Relaxed structures: Fm-3m PbF2(111) on R-3m KSmS2(0001)

2 cells of PbF2(111) on 2 of KSmS2(0001), with [10-1] along [1-210]; the film is strained by −1.3% and −1.3% in the plane and +1.5% along its normal. The learned potential PET-MAD placed the film on the substrate, for up to three pairs of terminations. DFT then relaxed up to 6 Å on each side of the interface, with the rest of the substrate held and the rest of the film rigid, and the same atoms of each slab alone.

The interface (24 F, 6 K, 12 Pb, 12 S and 6 Sm atoms), relaxed in r2SCAN+rVV10:
60
Lattice="4.1143 0 0 0 7.1262 0 0 0 56" pbc="T T F"
K 2.057 3.595 7.292
S 4.114 2.396 9.101
S 2.056 5.921 9.148
Sm 2.056 1.159 10.54
Sm 4.11 4.771 10.605
S 4.113 0.022 12.025
S 2.056 3.542 12.026
K 0 2.375 14.144
K 2.057 5.938 14.144
S 2.057 1.188 16.269
S 0 4.751 16.269
Sm 0 0 17.787
Sm 2.057 3.563 17.787
S 0 2.375 19.305
S 2.057 5.938 19.305
K 2.057 1.188 21.43
K 0 4.751 21.43
S 4.113 0.017 23.552
S 2.056 3.556 23.588
Sm 4.113 2.355 25.102
Sm 2.056 5.974 25.08
S 4.113 4.786 26.542
S 2.055 1.165 26.664
K 2.055 3.644 28.305
F 4.111 2.403 29.743
F 2.054 5.782 29.917
Pb 2.053 0.995 30.301
Pb 4.112 4.686 30.756
F 4.11 7.102 31.402
F 2.055 3.451 31.488
F 2.053 1.083 33.039
F 4.107 4.658 33.123
Pb 2.051 3.429 33.991
Pb 4.11 7.069 33.958
F 4.109 2.28 34.854
F 2.052 5.843 34.854
F 2.055 3.467 36.547
F 4.112 7.03 36.547
Pb 4.111 2.282 37.431
Pb 2.054 5.845 37.431
F 2.052 1.092 38.309
F 4.109 4.655 38.309
F 4.112 2.279 40.001
F 2.055 5.842 40.001
Pb 2.054 1.094 40.885
Pb 4.111 4.657 40.885
F 2.052 3.468 41.763
F 4.109 7.031 41.763
F 2.055 1.091 43.456
F 4.112 4.654 43.456
Pb 2.05 3.469 44.357
Pb 4.107 7.032 44.357
F 4.108 2.281 45.295
F 2.05 5.844 45.295
F 2.055 3.466 46.837
F 4.113 7.03 46.837
Pb 4.106 2.285 47.79
Pb 2.049 5.848 47.79
F 2.051 1.093 48.512
F 4.108 4.656 48.512

The strained slab of Fm-3m PbF2(111) alone (24 F and 12 Pb atoms), relaxed in r2SCAN+rVV10:
36
Lattice="4.1143 0 0 0 7.1262 0 0 0 32" pbc="T T F"
F 4.105 2.315 6.684
F 2.048 5.877 6.683
Pb 2.046 1.126 7.401
Pb 4.104 4.689 7.402
F 2.05 3.504 8.338
F 4.105 7.066 8.337
F 2.049 1.127 9.868
F 4.107 4.691 9.868
Pb 2.049 3.502 10.816
Pb 4.105 7.066 10.816
F 4.105 2.314 11.704
F 2.048 5.877 11.704
F 2.05 3.5 13.397
F 4.108 7.064 13.397
Pb 4.107 2.316 14.281
Pb 2.049 5.879 14.281
F 2.048 1.126 15.158
F 4.105 4.689 15.158
F 4.108 2.313 16.852
F 2.05 5.876 16.852
Pb 2.049 1.128 17.735
Pb 4.107 4.691 17.735
F 2.048 3.502 18.613
F 4.105 7.065 18.613
F 2.05 1.125 20.306
F 4.108 4.688 20.306
Pb 2.045 3.502 21.207
Pb 4.102 7.066 21.207
F 4.103 2.315 22.145
F 2.046 5.878 22.145
F 2.051 3.5 23.687
F 4.108 7.063 23.687
Pb 4.102 2.319 24.64
Pb 2.045 5.882 24.64
F 2.046 1.126 25.362
F 4.104 4.689 25.362
